Relaxed structures from a DFT study of randomly placed interstitial C atoms in Ru (P63/mmc); 6.2 per 100 lattice sites

They can include metastable forms, forms that only their symmetry keeps from distorting, and reference structures, such as a clean host or a free molecule. Many lattices were held, and may come from another functional. Learned potentials proposed many of the starting structures, and made any amorphous part.

A periodic cell (12 C and 192 Ru atoms), relaxed in PBEsol with the lattice free:
204
Lattice="5.4363 -9.4004 -8.5855 10.8684 0.0032 8.5796 -5.4486 -9.4156 8.5943" pbc="T T T"
Ru 5.39 -10.981 -5.394
Ru 4.035 -8.65 -5.373
Ru 6.648 -8.683 -5.346
Ru 5.425 -12.479 -3.305
Ru 4.048 -10.254 -3.263
Ru 2.585 -7.867 -3.296
Ru 8.099 -7.913 -3.278
Ru 4.04 -5.346 -3.255
Ru 2.686 -12.521 -3.224
Ru 6.772 -10.206 -3.185
Ru 9.531 -10.23 -3.227
Ru 5.51 -7.904 -3.212
C 4.044 -7.033 -2.193
C 9.547 -7.078 -2.143
Ru 2.684 -15.689 -1.124
Ru 1.348 -13.316 -1.123
Ru 6.871 -13.281 -1.052
Ru 2.675 -11.012 -1.089
Ru 5.38 -11.048 -1.118
Ru 8.203 -11.015 -1.113
Ru 10.881 -10.958 -1.117
Ru 3.925 -8.688 -1.08
Ru 6.889 -8.62 -1.072
Ru 12.279 -8.624 -1.066
Ru 4.062 -3.858 -1.051
Ru 3.977 -13.269 -1.039
Ru 9.509 -8.708 -1.031
Ru 1.3 -8.617 -1.042
Ru 2.648 -6.253 -0.986
Ru 8.053 -6.349 -0.977
Ru 5.456 -6.183 -1.036
Ru 1.447 -3.874 -1.021
C 5.417 -9.385 0.03
Ru -0.125 -17.281 1.005
Ru 2.823 -17.205 0.975
Ru 4.083 -14.907 1.013
Ru 1.343 -14.806 1.005
Ru 10.886 -12.449 1.027
Ru 1.336 -10.188 1.046
Ru 14.944 -10.176 1.05
Ru 1.274 -0.864 1.016
Ru 6.817 -14.902 1.072
Ru 5.454 -12.566 1.081
Ru 8.146 -12.567 1.067
Ru -0.005 -12.544 1.054
Ru 2.665 -12.53 1.078
Ru 3.977 -10.256 1.129
Ru 6.83 -10.308 1.061
Ru 9.588 -10.264 1.07
Ru 12.216 -10.198 1.06
Ru -0.029 -7.863 1.111
Ru 2.651 -7.826 1.123
Ru 10.91 -7.82 1.069
Ru 13.598 -7.844 1.065
Ru 5.373 -7.714 1.123
Ru 1.342 -5.474 1.136
Ru 4.071 -5.466 1.118
Ru 9.513 -5.508 1.103
Ru -0.016 -3.123 1.086
Ru 2.71 -3.145 1.091
Ru 5.415 -3.107 1.122
Ru 8.153 -7.718 1.159
Ru 6.767 -5.472 1.17
C 1.34 -16.437 2.129
C 2.745 -0.028 2.148
C 8.164 -9.4 2.219
Ru 5.435 -15.676 3.145
Ru 4.074 -13.413 3.119
Ru 4.2 -18.017 3.244
Ru -0.121 -15.655 3.211
Ru 8.137 -15.701 3.233
Ru 2.802 -15.609 3.221
Ru -1.369 -13.308 3.181
Ru 1.298 -13.294 3.196
Ru 6.853 -13.34 3.202
Ru 12.301 -13.275 3.249
Ru -0.01 -10.964 3.211
Ru 13.57 -10.976 3.19
Ru 2.594 -10.911 3.191
Ru 5.514 -10.933 3.23
Ru -1.378 -8.629 3.219
Ru 1.323 -8.631 3.226
Ru 4.056 -8.573 3.233
Ru 12.202 -8.632 3.173
Ru -0.018 -6.281 3.203
Ru 2.708 -6.272 3.204
Ru 10.858 -6.279 3.202
Ru 13.596 -6.264 3.158
Ru 8.147 -6.214 3.244
Ru -1.39 -3.93 3.189
Ru 1.369 -3.914 3.204
Ru 4.061 -3.902 3.236
Ru 5.467 -1.582 3.235
Ru 9.438 -13.294 3.282
Ru 8.151 -11.085 3.324
Ru 10.904 -10.959 3.26
Ru 6.675 -8.583 3.301
Ru 9.62 -8.572 3.271
Ru 5.426 -6.262 3.282
Ru 9.519 -4.001 3.252
Ru 6.742 -3.925 3.257
Ru 2.699 -1.662 3.264
C 4.082 -11.769 4.271
Ru 5.548 -17.264 5.344
Ru 1.282 -14.863 5.298
Ru 4.197 -14.848 5.317
Ru -0.05 -12.522 5.341
Ru -0.011 -7.865 5.332
Ru -1.455 -5.54 5.315
Ru 1.437 -5.533 5.315
Ru 12.265 -5.509 5.29
Ru 10.887 -3.028 5.342
Ru 8.154 -17.245 5.373
Ru 6.828 -14.876 5.356
Ru 9.506 -14.904 5.386
Ru 12.227 -14.904 5.363
Ru 5.554 -12.572 5.404
Ru 8.151 -12.558 5.438
Ru -2.699 -12.522 5.353
Ru 2.61 -12.491 5.385
Ru 10.866 -12.538 5.38
Ru -1.376 -10.19 5.357
Ru 1.317 -10.158 5.38
Ru 6.821 -10.169 5.42
Ru 9.514 -10.192 5.403
Ru 12.22 -10.178 5.371
Ru 4.06 -10.103 5.41
Ru 10.871 -7.863 5.384
Ru -2.724 -7.836 5.355
Ru 2.705 -7.836 5.361
Ru 5.41 -7.832 5.402
Ru 8.132 -7.825 5.392
Ru 9.42 -5.556 5.372
Ru 4.055 -5.491 5.381
Ru 6.798 -5.48 5.393
Ru 2.748 -3.157 5.38
Ru 5.431 -3.145 5.389
Ru 8.112 -3.125 5.361
Ru 6.791 -0.761 5.392
C -0.015 -4.717 6.44
C 2.726 -14.103 6.505
C 10.864 -4.691 6.453
Ru -1.342 -8.617 7.444
Ru 9.483 -18.036 7.476
Ru 8.145 -15.675 7.508
Ru 10.856 -15.673 7.478
Ru 6.808 -13.347 7.536
Ru 9.513 -13.322 7.512
Ru -2.739 -10.995 7.496
Ru 0.003 -10.992 7.473
Ru 5.457 -10.968 7.52
Ru 8.161 -10.966 7.527
Ru 10.853 -10.975 7.516
Ru 2.696 -10.923 7.54
Ru -4.081 -8.633 7.481
Ru 1.346 -8.621 7.497
Ru 4.073 -8.603 7.509
Ru 6.795 -8.615 7.517
Ru 9.498 -8.617 7.514
Ru 0.008 -6.387 7.524
Ru 2.732 -6.308 7.498
Ru 5.435 -6.277 7.511
Ru 8.117 -6.299 7.509
Ru 4.065 -3.938 7.501
Ru 6.808 -3.918 7.498
Ru 9.414 -3.865 7.543
Ru 8.152 -1.573 7.488
Ru 10.855 -1.526 7.481
Ru 5.547 -15.64 7.578
Ru 1.224 -13.311 7.584
Ru 4.173 -13.243 7.582
Ru 10.867 -6.365 7.578
Ru 9.474 -14.869 9.627
Ru -1.291 -10.234 9.594
Ru 1.312 -10.184 9.646
Ru 6.831 -10.163 9.638
Ru 4.071 -10.1 9.617
Ru 5.433 -7.884 9.644
Ru 3.99 -5.563 9.62
Ru 6.882 -5.535 9.623
Ru 6.797 -14.882 9.704
Ru 2.608 -12.577 9.657
Ru 5.542 -12.561 9.671
Ru 8.153 -12.531 9.659
Ru 9.495 -10.188 9.659
Ru 0.032 -7.854 9.653
Ru 2.734 -7.846 9.664
Ru 8.142 -7.84 9.662
Ru 9.482 -5.503 9.67
Ru 8.158 -3.118 9.658
C 5.427 -4.723 10.726
C 4.065 -11.753 10.757
Ru 6.831 -13.326 11.812
Ru 8.131 -10.964 11.8
Ru 5.525 -10.895 11.825
Ru 1.38 -8.644 11.768
Ru 4.088 -8.59 11.823
Ru 6.792 -8.629 11.801
Ru 5.436 -6.383 11.848
Ru 8.163 -6.3 11.785
Ru 2.614 -10.929 11.853
Ru 4.066 -10.189 13.953
Ru 6.78 -10.185 13.974
Ru 5.432 -7.858 13.976

A periodic cell (12 C and 192 Ru atoms), relaxed in PBEsol with the lattice free:
204
Lattice="-8.1555 9.4156 -4.3031 -2.71 4.7009 12.8782 10.861 9.4056 0.003" pbc="T T T"
Ru 0.066 15.643 -3.274
Ru -6.807 8.642 -3.179
Ru -5.461 11.001 -3.192
Ru -2.734 11.001 -3.198
Ru -4.073 13.337 -3.225
Ru -1.371 13.304 -3.242
Ru 2.68 15.698 -3.199
Ru 1.378 18.057 -3.237
C -1.371 16.465 -2.143
Ru 1.366 5.488 -1.059
Ru 2.723 7.831 -1.051
Ru -5.44 7.856 -1.082
Ru -2.712 7.932 -1.067
Ru 4.069 10.081 -1.094
Ru -6.805 10.205 -1.085
Ru -4.107 10.205 -1.091
Ru -1.359 10.216 -1.062
Ru 1.32 10.184 -1.069
Ru 6.811 10.164 -1.082
Ru -5.43 12.556 -1.085
Ru -2.721 12.561 -1.087
Ru -0.008 12.571 -1.073
Ru 2.617 12.619 -1.087
Ru 5.466 12.574 -1.086
Ru -1.375 14.797 -1.051
Ru 1.365 14.882 -1.065
Ru 4.049 14.949 -1.098
Ru 2.698 17.256 -1.077
Ru -1.237 5.545 -1.009
Ru -4.198 5.553 -1.032
Ru 0.003 7.834 -1.021
Ru 8.15 12.413 -1.015
Ru 0.08 17.307 -1.048
C 4.05 11.748 0.023
Ru 5.343 6.211 1.036
Ru -2.725 6.382 1.039
Ru -6.795 8.63 1.041
Ru -4.074 8.625 1.022
Ru 6.775 8.704 1.043
Ru -8.143 10.989 1.002
Ru -5.45 10.98 1.032
Ru -2.742 10.988 0.995
Ru -4.076 13.336 1.041
Ru -1.348 13.329 1.049
Ru -6.798 13.352 1.019
Ru -0.005 15.665 1.043
Ru 0.011 1.571 1.069
Ru -1.251 3.865 1.052
Ru 1.373 3.918 1.08
Ru 0.048 6.276 1.069
Ru 2.727 6.255 1.072
Ru -1.372 8.629 1.053
Ru 1.359 8.628 1.066
Ru 4.042 8.586 1.07
Ru 2.605 10.921 1.082
Ru 5.511 10.922 1.129
Ru 8.136 10.902 1.085
Ru 0.007 10.994 1.052
Ru 6.709 13.289 1.084
Ru 1.315 13.353 1.085
Ru 4.064 13.441 1.118
Ru -2.728 15.679 1.065
Ru 2.705 15.67 1.059
Ru 5.36 15.712 1.08
Ru -1.367 18.036 1.063
Ru 1.367 18.033 1.059
C -2.705 4.717 2.149
Ru -4.041 10.081 3.116
Ru -6.847 10.184 3.129
Ru -1.405 10.226 3.134
Ru -8.172 12.556 3.096
Ru -5.543 12.615 3.128
Ru -2.605 12.568 3.116
Ru -0.018 17.149 3.131
Ru 1.414 19.637 3.095
Ru 0.045 3.122 3.217
Ru 1.362 5.496 3.214
Ru 4.047 5.462 3.235
Ru -0.002 7.74 3.187
Ru -5.412 7.849 3.175
Ru 2.754 7.82 3.209
Ru -2.754 7.86 3.205
Ru 1.455 10.25 3.223
Ru 4.062 10.168 3.239
Ru 9.504 10.186 3.219
Ru 8.154 12.433 3.242
Ru 2.719 12.547 3.236
Ru 5.392 12.521 3.249
Ru -0.003 12.585 3.199
Ru -4.077 14.941 3.164
Ru -1.359 14.889 3.2
Ru 1.337 14.897 3.213
Ru 4.063 14.906 3.232
Ru -2.747 17.243 3.172
Ru 2.734 17.214 3.155
Ru -4.175 5.534 3.252
Ru -1.251 5.523 3.251
Ru 5.342 7.877 3.271
Ru 6.803 10.204 3.272
C -4.084 11.766 4.203
C 0.008 9.403 4.298
C -0.017 18.837 4.252
Ru -8.221 11.084 5.241
Ru -1.368 3.923 5.341
Ru -2.703 6.268 5.348
Ru -5.446 10.87 5.318
Ru 5.408 10.972 5.345
Ru -9.565 13.349 5.332
Ru 1.366 13.321 5.34
Ru 6.778 13.287 5.334
Ru -6.966 13.408 5.264
Ru -3.978 13.397 5.334
Ru -2.711 15.724 5.306
Ru 2.713 15.654 5.305
Ru -5.426 15.765 5.314
Ru 1.377 17.945 5.344
Ru 4.098 17.961 5.267
Ru 0.011 6.249 5.389
Ru 2.724 6.283 5.357
Ru -4.073 8.592 5.368
Ru -1.453 8.579 5.369
Ru 1.45 8.566 5.406
Ru 4.057 8.626 5.389
Ru -2.682 10.966 5.419
Ru 2.753 10.991 5.385
Ru 8.138 10.974 5.365
Ru -0.006 11.092 5.371
Ru -1.332 13.335 5.365
Ru 4.075 13.318 5.356
Ru -0.012 15.659 5.354
Ru 5.398 15.687 5.373
Ru -4.066 18.021 5.365
Ru -1.438 17.993 5.382
Ru -0.036 20.509 5.366
C -6.803 11.793 6.473
C -5.456 14.13 6.459
C 2.74 18.85 6.483
Ru 6.793 14.771 7.447
Ru -1.335 5.476 7.477
Ru 1.37 5.514 7.451
Ru 0.003 7.848 7.52
Ru 2.745 7.839 7.509
Ru -5.486 7.868 7.484
Ru -2.599 7.855 7.489
Ru -4.023 10.203 7.529
Ru 1.362 10.191 7.53
Ru 4.075 10.184 7.522
Ru 6.684 10.239 7.465
Ru 0.019 12.44 7.508
Ru -2.688 12.518 7.536
Ru 2.759 12.511 7.496
Ru 5.431 12.528 7.51
Ru 8.126 12.575 7.465
Ru -1.444 14.948 7.472
Ru 1.436 14.938 7.469
Ru 4.022 14.863 7.481
Ru -2.732 17.232 7.527
Ru -5.432 17.278 7.517
Ru -0.04 17.263 7.521
Ru -1.354 19.615 7.488
Ru 0 21.962 7.535
Ru -1.315 10.182 7.566
Ru -5.3 12.458 7.625
Ru -8.26 12.607 7.576
Ru -4.004 14.947 7.59
Ru -6.882 14.986 7.563
Ru 2.73 17.144 7.557
Ru 1.252 19.645 7.56
Ru -6.639 10.166 7.672
C -4.076 7.014 8.574
C 0.008 14.125 8.599
Ru -0.021 6.303 9.637
Ru 1.375 8.611 9.65
Ru -1.382 18.056 9.625
Ru -2.631 6.234 9.71
Ru -1.311 8.644 9.683
Ru -3.959 8.66 9.69
Ru 0.014 10.944 9.688
Ru -8.185 11.027 9.682
Ru -2.658 11.01 9.67
Ru 2.721 10.957 9.659
Ru 5.393 10.986 9.683
Ru 1.45 13.235 9.674
Ru -6.798 13.347 9.69
Ru -1.42 13.294 9.725
Ru 4.059 13.309 9.659
Ru 6.788 13.287 9.676
Ru -4.024 13.357 9.728
Ru 5.345 15.561 9.663
Ru -2.729 15.719 9.711
Ru 2.748 15.668 9.693
Ru -0.027 15.785 9.692
Ru 1.341 18.027 9.656
Ru 3.975 17.971 9.692
Ru -5.374 11.101 9.764
C -5.438 9.396 10.799
Ru -1.338 5.474 11.842
Ru -2.643 7.823 11.825
Ru 0.017 7.838 11.812
Ru 1.36 10.162 11.783
Ru 4.067 10.173 11.793
Ru 2.713 12.516 11.816
Ru 5.426 12.54 11.802
Ru 6.786 14.882 11.82

A periodic cell (12 C and 192 Ru atoms), relaxed in PBEsol with the lattice free:
204
Lattice="1.3632 -2.359 12.8929 -12.2144 -7.0584 -0.0024 6.7806 -11.7565 -4.2867" pbc="T T T"
Ru -4.107 -14.864 -3.276
Ru -1.376 -14.844 -3.318
Ru 1.347 -14.844 -3.254
Ru -5.439 -17.235 -3.206
Ru -2.709 -17.238 -3.208
Ru 0.006 -12.52 -3.238
Ru 2.712 -12.518 -3.215
Ru 5.426 -12.532 -3.189
Ru 4.061 -10.174 -3.178
Ru -2.713 -15.497 -1.194
Ru -0.063 -15.507 -1.205
Ru -4.1 -18.14 -1.107
Ru -5.495 -15.633 -1.12
Ru -6.786 -13.339 -1.084
Ru -4.079 -13.277 -1.094
Ru -1.366 -13.265 -1.092
Ru 1.357 -13.28 -1.104
Ru 4.071 -13.311 -1.077
Ru -8.143 -10.979 -1.072
Ru -5.469 -10.984 -1.097
Ru -2.746 -11.039 -1.131
Ru 0.033 -10.984 -1.111
Ru 2.725 -10.963 -1.07
Ru 5.404 -10.978 -1.084
Ru -6.836 -8.656 -1.059
Ru -4.171 -8.705 -1.058
Ru -1.231 -8.603 -1.105
Ru 1.365 -8.615 -1.081
Ru 4.088 -8.615 -1.066
Ru 0.049 -6.291 -1.062
Ru 2.736 -6.273 -1.074
Ru 1.371 -3.908 -1.062
Ru -2.596 -6.321 -1.011
C -4.056 -16.464 0.011
C -1.404 -16.457 -0.013
C -2.685 -9.417 0.045
Ru 2.716 -12.552 1.031
Ru -8.126 -12.546 1.034
Ru -5.442 -12.534 1.043
Ru 0.01 -12.529 1.038
Ru 1.357 -10.205 1.011
Ru -8.163 -7.864 1.046
Ru 0.03 -7.818 1.042
Ru 2.726 -7.84 1.038
Ru -5.498 -17.303 1.115
Ru -6.806 -14.878 1.054
Ru -4.109 -14.791 1.104
Ru -1.347 -14.791 1.115
Ru 1.385 -14.801 1.094
Ru -2.715 -12.565 1.073
Ru 5.429 -12.525 1.07
Ru -4.166 -10.254 1.146
Ru -1.25 -10.255 1.103
Ru -9.495 -10.197 1.081
Ru -6.792 -10.206 1.075
Ru 4.096 -10.192 1.064
Ru -10.846 -7.867 1.072
Ru -5.485 -7.85 1.077
Ru -6.804 -5.482 1.075
Ru -4.057 -5.492 1.09
Ru -1.349 -5.485 1.101
Ru 1.377 -5.476 1.056
Ru -2.689 -3.106 1.055
Ru 0.031 -3.132 1.143
Ru -2.694 -17.447 1.178
Ru -2.731 -7.754 1.168
Ru 1.267 -8.689 3.125
Ru -4.004 -3.834 3.141
Ru -2.731 -15.796 3.226
Ru -5.475 -15.694 3.227
Ru 0.029 -15.707 3.244
Ru 2.627 -15.56 3.234
Ru -6.789 -13.335 3.229
Ru -4.156 -13.262 3.214
Ru -1.279 -13.26 3.222
Ru 4.072 -13.285 3.21
Ru 6.758 -13.344 3.218
Ru 2.7 -11.067 3.17
Ru -8.143 -11.006 3.213
Ru -2.709 -10.966 3.229
Ru -0.017 -10.999 3.241
Ru 5.442 -10.995 3.25
Ru -4.118 -8.651 3.231
Ru -1.355 -8.656 3.199
Ru -9.503 -8.639 3.23
Ru -6.818 -8.639 3.201
Ru 4.166 -8.589 3.182
Ru -8.15 -6.398 3.163
Ru -5.426 -6.397 3.171
Ru -2.669 -6.267 3.231
Ru -0.046 -6.229 3.176
Ru 2.789 -6.204 3.166
Ru -1.365 -3.918 3.217
Ru 1.381 -3.905 3.211
Ru 0.007 -1.562 3.226
Ru -1.371 -18.058 3.332
Ru -4.105 -18.033 3.27
Ru 1.345 -13.311 3.259
Ru -5.453 -11.006 3.252
C -5.469 -4.694 4.224
C -2.721 -14.122 4.293
C 2.739 -9.436 4.305
C 1.365 -7.056 4.312
Ru -5.553 -7.946 5.35
Ru -2.638 -7.918 5.312
Ru -1.323 -5.457 5.343
Ru -4.009 -5.413 5.346
Ru 0.027 -3.142 5.329
Ru -4.09 -19.514 5.362
Ru -2.736 -17.29 5.412
Ru -5.435 -17.239 5.392
Ru -0.022 -17.238 5.437
Ru -6.755 -14.886 5.397
Ru -4.154 -14.95 5.427
Ru -1.283 -14.949 5.419
Ru 1.312 -14.859 5.402
Ru 4.112 -14.781 5.44
Ru 2.726 -12.578 5.397
Ru -8.109 -12.549 5.394
Ru -5.464 -12.549 5.398
Ru -2.708 -12.462 5.435
Ru 0.03 -12.528 5.406
Ru 5.393 -12.527 5.373
Ru -4.074 -10.26 5.351
Ru 1.293 -10.266 5.425
Ru -9.497 -10.221 5.378
Ru -6.793 -10.208 5.369
Ru -1.355 -10.202 5.375
Ru 4.156 -10.224 5.448
Ru -10.873 -7.891 5.402
Ru -8.139 -7.905 5.401
Ru -0.092 -7.889 5.418
Ru -6.845 -5.62 5.448
Ru 1.405 -5.406 5.419
Ru -2.685 -3.105 5.352
Ru 2.838 -7.776 5.48
C -4.099 -7.073 6.432
Ru -1.277 -3.892 7.419
Ru -4.083 -18 7.546
Ru -1.384 -18.045 7.537
Ru -2.718 -15.681 7.532
Ru 2.704 -15.654 7.535
Ru 0.007 -15.643 7.539
Ru -6.78 -13.346 7.543
Ru -4.087 -13.343 7.534
Ru -1.343 -13.338 7.537
Ru 1.362 -13.318 7.535
Ru -8.121 -11.004 7.503
Ru -5.449 -11 7.491
Ru -2.724 -10.978 7.545
Ru 0.015 -11.001 7.532
Ru -4.094 -8.751 7.502
Ru -9.502 -8.651 7.528
Ru -1.328 -8.668 7.543
Ru 1.385 -8.638 7.526
Ru -2.594 -6.312 7.488
Ru 0.05 -6.281 7.504
Ru 1.358 -3.912 7.539
Ru -5.435 -15.686 7.563
Ru 4.083 -13.307 7.572
Ru 6.699 -13.275 7.591
Ru 2.728 -10.99 7.552
Ru 5.442 -10.993 7.575
Ru -6.825 -8.678 7.553
Ru 4.106 -8.629 7.595
Ru -5.541 -6.274 7.591
Ru 2.754 -6.261 7.575
C -2.742 -4.675 8.606
Ru -1.356 -14.895 9.624
Ru -2.727 -12.59 9.627
Ru -9.414 -10.253 9.635
Ru -1.259 -10.289 9.63
Ru -4.18 -10.246 9.625
Ru 1.385 -10.189 9.643
Ru 0.131 -7.859 9.622
Ru -2.818 -7.823 9.637
Ru -0.042 -3.152 9.644
Ru -5.436 -17.249 9.656
Ru -6.767 -14.906 9.691
Ru -4.08 -14.897 9.656
Ru -5.434 -12.551 9.664
Ru 0.022 -12.551 9.654
Ru -8.119 -12.547 9.681
Ru 2.731 -12.546 9.677
Ru -6.801 -10.227 9.681
Ru 4.093 -10.2 9.684
Ru -8.135 -7.857 9.68
Ru -5.474 -7.843 9.684
Ru 2.74 -7.846 9.68
Ru -4.197 -5.523 9.702
Ru 1.407 -5.513 9.651
Ru -1.241 -5.419 9.692
C -2.724 -9.45 10.744
C -10.84 -9.417 10.782
C -1.338 -7.049 10.771
Ru -8.118 -11.018 11.836
Ru -6.798 -8.635 11.824
Ru -5.438 -6.285 11.84
Ru -9.409 -8.582 11.876
Ru -4.187 -8.616 11.87
Ru 0.131 -6.267 11.902
Ru -2.797 -6.188 11.864
Ru 1.37 -4.035 11.883
Ru -1.368 -3.881 11.877
